Relaxed structures from a DFT study of cyclo[CH(SiH)CHCHCHCH] adsorbed on Si-terminated TiSi(210) (axes b < c < a)

They can include metastable forms and reference structures, such as a clean host or a free molecule. Learned potentials proposed many of the starting structures, and made any amorphous part.

A slab (C5H6Si33Ti32), relaxed in rev-vdW-DF2 with the first 36 atoms held:
76
Lattice="10.9641 0 0 -4.5495 8.8918 0 0 0 25" pbc="T T F"
Si -0.157 1.901 6
Si 4.657 3.206 6
Si -2.432 6.347 6
Si 2.382 7.652 6
Ti 2.087 3.151 6.142
Ti 6.984 4.295 6.142
Ti -0.188 7.597 6.142
Ti 4.709 8.741 6.142
Ti 1.447 0.019 6.636
Ti 6.344 1.162 6.636
Ti -0.828 4.465 6.636
Ti 4.069 5.608 6.636
Si 3.774 1.107 6.778
Si 8.588 2.413 6.778
Si 1.499 5.553 6.778
Si 6.313 6.859 6.778
Si 8.401 0.67 8.426
Si 2.251 1.975 8.426
Si 6.126 5.116 8.426
Si -0.024 6.421 8.426
Ti -0.319 1.92 8.568
Ti 4.578 3.064 8.568
Ti -2.594 6.366 8.568
Ti 2.303 7.51 8.568
Ti 7.73 3.234 9.062
Ti 1.663 4.377 9.062
Ti 5.455 7.68 9.062
Ti -0.612 8.823 9.062
Si 6.182 1.181 9.204
Si -0.907 4.322 9.204
Si 3.907 5.627 9.204
Si -3.182 8.768 9.204
Si -0.155 0.744 10.852
Si 3.72 3.885 10.852
Si -2.43 5.19 10.852
Si 1.445 8.331 10.852
Ti 8.227 0.7 11.032
Ti 2.17 1.824 11.036
Ti 5.958 5.145 11.033
Ti -0.106 6.274 11.041
Ti 5.331 2.005 11.473
Ti -0.746 3.14 11.513
Ti 3.048 6.44 11.503
Ti -3.022 7.592 11.514
Si 1.516 4.348 11.62
Si 5.345 7.584 11.619
Si 7.635 3.13 11.654
Si -0.766 8.809 11.665
Ti 3.581 3.969 13.343
Ti -0.204 0.624 13.354
Ti -2.469 5.083 13.357
Ti 1.325 8.347 13.36
Si 1.319 2.72 13.506
Si 6.201 3.981 13.492
Si -0.968 7.17 13.527
Si 3.915 8.373 13.474
Ti 0.671 5.271 13.767
Ti 5.576 6.369 13.773
Ti 2.926 0.808 13.921
Ti 7.844 1.911 13.889
Si 5.16 1.954 14.012
Si -0.921 3.182 14.196
Si 2.972 6.293 14.178
Si -3.218 7.603 14.194
Si 6.177 0.537 15.579
H 7.492 1.41 15.862
H 1.741 1.497 16.364
C 2.81 1.528 16.59
H -1.196 8.278 16.581
C 3.639 0.432 16.686
H 3.155 3.732 16.939
C 3.552 2.717 16.968
C 4.99 0.895 17.118
C 4.822 2.356 17.313
H 5.626 3.024 17.616
H 5.424 0.332 17.959

A slab (C5H6Si33Ti32), relaxed in rev-vdW-DF2 with the first 36 atoms held:
76
Lattice="10.9641 0 0 -4.5495 8.8918 0 0 0 25" pbc="T T F"
Si -0.157 1.901 6
Si 4.657 3.206 6
Si -2.432 6.347 6
Si 2.382 7.652 6
Ti 2.087 3.151 6.142
Ti 6.984 4.295 6.142
Ti -0.188 7.597 6.142
Ti 4.709 8.741 6.142
Ti 1.447 0.019 6.636
Ti 6.344 1.162 6.636
Ti -0.828 4.465 6.636
Ti 4.069 5.608 6.636
Si 3.774 1.107 6.778
Si 8.588 2.413 6.778
Si 1.499 5.553 6.778
Si 6.313 6.859 6.778
Si 8.401 0.67 8.426
Si 2.251 1.975 8.426
Si 6.126 5.116 8.426
Si -0.024 6.421 8.426
Ti -0.319 1.92 8.568
Ti 4.578 3.064 8.568
Ti -2.594 6.366 8.568
Ti 2.303 7.51 8.568
Ti 7.73 3.234 9.062
Ti 1.663 4.377 9.062
Ti 5.455 7.68 9.062
Ti -0.612 8.823 9.062
Si 6.182 1.181 9.204
Si -0.907 4.322 9.204
Si 3.907 5.627 9.204
Si -3.182 8.768 9.204
Si -0.155 0.744 10.852
Si 3.72 3.885 10.852
Si -2.43 5.19 10.852
Si 1.445 8.331 10.852
Ti 8.233 0.697 11.033
Ti 2.171 1.831 11.046
Ti 5.952 5.139 11.029
Ti -0.105 6.27 11.032
Ti 5.32 1.998 11.499
Ti -0.747 3.147 11.514
Ti 3.057 6.452 11.469
Ti -3.016 7.588 11.506
Si 7.617 3.137 11.62
Si 5.363 7.572 11.648
Si -0.757 8.795 11.617
Si 1.511 4.366 11.67
Ti 1.306 8.399 13.345
Ti -0.197 0.63 13.355
Ti 3.581 3.9 13.395
Ti -2.483 5.067 13.35
Si 1.296 2.717 13.518
Si 6.183 3.927 13.498
Si -0.965 7.166 13.487
Si 3.923 8.415 13.492
Ti 2.938 0.821 13.761
Ti 7.85 1.916 13.769
Ti 0.638 5.257 13.935
Ti 5.57 6.354 13.873
Si 2.883 6.375 14.001
Si 5.246 1.834 14.159
Si -0.948 3.15 14.192
Si -3.193 7.622 14.198
H 3.67 3.809 15.346
Si 4.105 5.293 15.715
H -0.569 5.771 16.238
H 1.245 3.838 16.538
C 0.486 5.914 16.493
C 1.418 4.908 16.642
H 0.596 8.144 16.837
C 1.091 7.174 16.887
C 2.688 5.503 17.127
C 2.371 6.941 17.298
H 3.089 7.689 17.632
H 3.133 4.99 17.995

A slab (C5H6Si33Ti32), relaxed in rev-vdW-DF2 with the first 36 atoms held:
76
Lattice="10.9641 0 0 -4.5495 8.8918 0 0 0 25" pbc="T T F"
Si -0.157 1.901 6
Si 4.657 3.206 6
Si -2.432 6.347 6
Si 2.382 7.652 6
Ti 2.087 3.151 6.142
Ti 6.984 4.295 6.142
Ti -0.188 7.597 6.142
Ti 4.709 8.741 6.142
Ti 1.447 0.019 6.636
Ti 6.344 1.162 6.636
Ti -0.828 4.465 6.636
Ti 4.069 5.608 6.636
Si 3.774 1.107 6.778
Si 8.588 2.413 6.778
Si 1.499 5.553 6.778
Si 6.313 6.859 6.778
Si 8.401 0.67 8.426
Si 2.251 1.975 8.426
Si 6.126 5.116 8.426
Si -0.024 6.421 8.426
Ti -0.319 1.92 8.568
Ti 4.578 3.064 8.568
Ti -2.594 6.366 8.568
Ti 2.303 7.51 8.568
Ti 7.73 3.234 9.062
Ti 1.663 4.377 9.062
Ti 5.455 7.68 9.062
Ti -0.612 8.823 9.062
Si 6.182 1.181 9.204
Si -0.907 4.322 9.204
Si 3.907 5.627 9.204
Si -3.182 8.768 9.204
Si -0.155 0.744 10.852
Si 3.72 3.885 10.852
Si -2.43 5.19 10.852
Si 1.445 8.331 10.852
Ti 8.23 0.712 11.029
Ti 2.165 1.822 11.038
Ti 5.959 5.134 11.044
Ti -0.1 6.27 11.029
Ti 5.321 1.999 11.508
Ti -0.744 3.145 11.494
Ti 3.048 6.439 11.512
Ti -3.018 7.578 11.501
Si 1.518 4.345 11.621
Si 5.362 7.576 11.622
Si -0.763 8.791 11.619
Si 7.631 3.124 11.681
Ti 1.276 8.36 13.349
Ti -0.249 0.648 13.387
Ti 3.581 3.929 13.353
Ti -2.498 5.099 13.351
Si 3.812 8.374 13.351
Si 1.304 2.74 13.521
Si 6.171 3.903 13.521
Si -0.962 7.163 13.502
Ti 2.908 0.802 13.771
Ti 0.661 5.274 13.761
Ti 5.576 6.348 13.803
Ti 7.868 1.889 13.952
Si -0.936 3.249 14.132
Si 5.179 1.843 14.161
Si 2.946 6.292 14.21
Si -3.189 7.585 14.183
H -0.331 0.701 15.27
Si 5.251 8.231 15.403
H 6.772 0.153 16.195
H 7.167 2.794 16.329
C 7.694 0.655 16.477
C 7.905 2.023 16.572
C 4.319 8.851 17.05
C 9.159 2.248 17.26
H -1.376 3.228 17.456
C 9.709 1.042 17.597
H 4.132 7.949 17.645
H -0.298 0.885 18.093

A slab (C5H6Si33Ti32), relaxed in rev-vdW-DF2 with the first 36 atoms held:
76
Lattice="10.9641 0 0 -4.5495 8.8918 0 0 0 25" pbc="T T F"
Si -0.157 1.901 6
Si 4.657 3.206 6
Si -2.432 6.347 6
Si 2.382 7.652 6
Ti 2.087 3.151 6.142
Ti 6.984 4.295 6.142
Ti -0.188 7.597 6.142
Ti 4.709 8.741 6.142
Ti 1.447 0.019 6.636
Ti 6.344 1.162 6.636
Ti -0.828 4.465 6.636
Ti 4.069 5.608 6.636
Si 3.774 1.107 6.778
Si 8.588 2.413 6.778
Si 1.499 5.553 6.778
Si 6.313 6.859 6.778
Si 8.401 0.67 8.426
Si 2.251 1.975 8.426
Si 6.126 5.116 8.426
Si -0.024 6.421 8.426
Ti -0.319 1.92 8.568
Ti 4.578 3.064 8.568
Ti -2.594 6.366 8.568
Ti 2.303 7.51 8.568
Ti 7.73 3.234 9.062
Ti 1.663 4.377 9.062
Ti 5.455 7.68 9.062
Ti -0.612 8.823 9.062
Si 6.182 1.181 9.204
Si -0.907 4.322 9.204
Si 3.907 5.627 9.204
Si -3.182 8.768 9.204
Si -0.155 0.744 10.852
Si 3.72 3.885 10.852
Si -2.43 5.19 10.852
Si 1.445 8.331 10.852
Ti 8.231 0.679 11.025
Ti 2.172 1.82 11.029
Ti 5.954 5.134 11.048
Ti -0.106 6.272 11.037
Ti 5.335 2.01 11.489
Ti -0.732 3.14 11.493
Ti 3.042 6.46 11.501
Ti -3.024 7.591 11.512
Si 7.663 3.101 11.643
Si 1.523 4.356 11.618
Si 5.343 7.58 11.647
Si -0.755 8.792 11.618
Ti 1.301 8.352 13.34
Ti -0.214 0.637 13.35
Ti 3.571 3.916 13.422
Si 6.204 3.932 13.393
Ti -2.484 5.086 13.36
Si 1.299 2.723 13.508
Si -0.976 7.174 13.532
Si 3.891 8.395 13.538
Ti 2.901 0.809 13.744
Ti 0.643 5.264 13.756
Ti 5.591 6.351 13.841
Ti 7.811 1.944 13.968
Si 5.187 1.822 14.084
Si -0.927 3.183 14.132
Si 2.899 6.317 14.146
Si -3.213 7.639 14.201
Si 4.926 4.401 15.481
H 5.427 5.912 15.725
H 8.584 1.337 16.486
C 6.555 2.204 16.515
C 7.949 2.227 16.505
H 5.952 1.305 16.602
C 6.051 3.568 16.886
C 8.383 3.564 16.883
H -1.54 3.879 16.944
C 7.297 4.347 17.122
H 7.312 5.405 17.38
H 5.371 3.52 17.756
